Relaxed surfaces of RbSr3AuCu11O16 (Imm2)

Miller indices refer to the conventional cell with roughly a = 5.5 Å, b = 11.0 Å, c = 15.1 Å. A slab's termination, or an adsorbate's site, needn't be the most stable one. Unless it was free, the lattice is the bulk crystal's, which may come from another functional.

A (001) slab (2 Au, 22 Cu, 32 O, 2 Rb and 6 Sr atoms, net moment 2.1 μB), relaxed in r2SCAN with the first 30 atoms held:
64
Lattice="5.4916 0 0 0 10.9813 0 0 0 30.8167" pbc="T T F"
Cu 2.746 0 13.313
O 1.421 1.431 13.264
O 4.071 1.431 13.264
O 1.421 9.551 13.264
O 4.071 9.551 13.264
Cu 2.746 2.779 13.434
Cu 2.746 8.202 13.434
Cu 0 2.721 13.451
Cu 0 8.261 13.451
O 1.352 4.094 13.614
O 4.14 4.094 13.614
Cu 0 5.491 13.611
O 1.352 6.887 13.614
O 4.14 6.887 13.614
Rb 0 0 15.403
Sr 2.746 5.491 15.414
O 1.352 4.135 17.204
O 4.139 4.135 17.204
Cu 0 5.491 17.237
O 1.352 6.847 17.204
O 4.139 6.847 17.204
Cu 0 2.777 17.322
Cu 0 8.204 17.322
Au 2.746 0 17.536
Cu 2.746 2.865 17.456
Cu 2.746 8.117 17.456
O 1.4 1.508 17.668
O 4.092 1.508 17.668
O 1.4 9.473 17.668
O 4.092 9.473 17.668
Sr 0 0 8.274
O 1.391 1.368 9.619
O 4.101 1.368 9.619
O 1.391 9.614 9.619
O 4.101 9.614 9.619
Cu 2.746 0 9.753
Cu 2.746 2.768 9.821
Cu 2.746 8.214 9.821
Cu 0 2.639 10.016
Cu 0 8.342 10.016
Au 0 5.491 10.09
O 1.338 3.96 10.245
O 4.154 3.96 10.245
O 1.338 7.021 10.245
O 4.154 7.021 10.245
Sr 0 0 11.793
Sr 2.746 5.491 11.813
Sr 2.746 5.491 19.114
Sr 0 0 19.386
Cu 2.746 2.787 20.814
O 1.327 4.066 20.8
O 4.165 4.066 20.8
Cu 0 5.491 20.778
O 1.327 6.915 20.8
O 4.165 6.915 20.8
Cu 2.746 8.195 20.814
O 1.449 1.445 20.931
O 4.043 1.445 20.931
Cu 0 2.68 20.932
Cu 0 8.301 20.932
O 1.449 9.536 20.931
O 4.043 9.536 20.931
Cu 2.746 0 21.086
Rb 2.746 5.491 22.808

A (001) slab (2 Au, 22 Cu, 32 O, 2 Rb and 6 Sr atoms, net moment 1.2 μB), relaxed in r2SCAN with the first 28 atoms held:
64
Lattice="5.4916 0 0 0 10.9813 0 0 0 29.038" pbc="T T F"
Cu 2.746 0 11.523
Cu 2.746 2.779 11.644
Cu 2.746 8.202 11.644
Cu 0 2.721 11.661
Cu 0 8.261 11.661
O 1.352 4.094 11.824
O 4.14 4.094 11.824
Cu 0 5.491 11.821
O 1.352 6.887 11.824
O 4.14 6.887 11.824
Rb 0 0 13.613
Sr 2.746 5.491 13.624
O 1.352 4.135 15.414
O 4.139 4.135 15.414
Cu 0 5.491 15.447
O 1.352 6.847 15.414
O 4.139 6.847 15.414
Cu 0 2.777 15.532
Cu 0 8.204 15.532
Au 2.746 0 15.746
Cu 2.746 2.865 15.666
Cu 2.746 8.117 15.666
O 1.4 1.508 15.879
O 4.092 1.508 15.879
O 1.4 9.473 15.879
O 4.092 9.473 15.879
Sr 2.746 5.491 17.338
Sr 0 0 17.503
Cu 2.746 0 7.966
O 1.464 1.418 8.125
O 4.027 1.418 8.125
Cu 2.746 2.771 8.141
Cu 2.746 8.21 8.141
O 1.464 9.564 8.125
O 4.027 9.564 8.125
Cu 0 2.591 8.204
Au 0 5.491 8.206
Cu 0 8.391 8.204
O 1.316 3.965 8.444
O 4.176 3.965 8.444
O 1.316 7.016 8.444
O 4.176 7.016 8.444
Sr 0 0 9.802
Sr 2.746 5.491 9.989
O 1.424 1.436 11.51
O 4.068 1.436 11.51
O 1.424 9.545 11.51
O 4.068 9.545 11.51
O 1.344 4.089 19.04
O 4.147 4.089 19.04
Cu 0 5.491 19.026
O 1.344 6.892 19.04
O 4.147 6.892 19.04
Cu 0 2.748 19.183
Cu 2.746 2.768 19.181
Cu 0 8.233 19.183
Cu 2.746 8.213 19.181
Cu 2.746 0 19.346
O 1.37 1.395 19.42
O 4.122 1.395 19.42
O 1.37 9.586 19.42
O 4.122 9.586 19.42
Sr 0 0 20.839
Rb 2.746 5.491 21.027
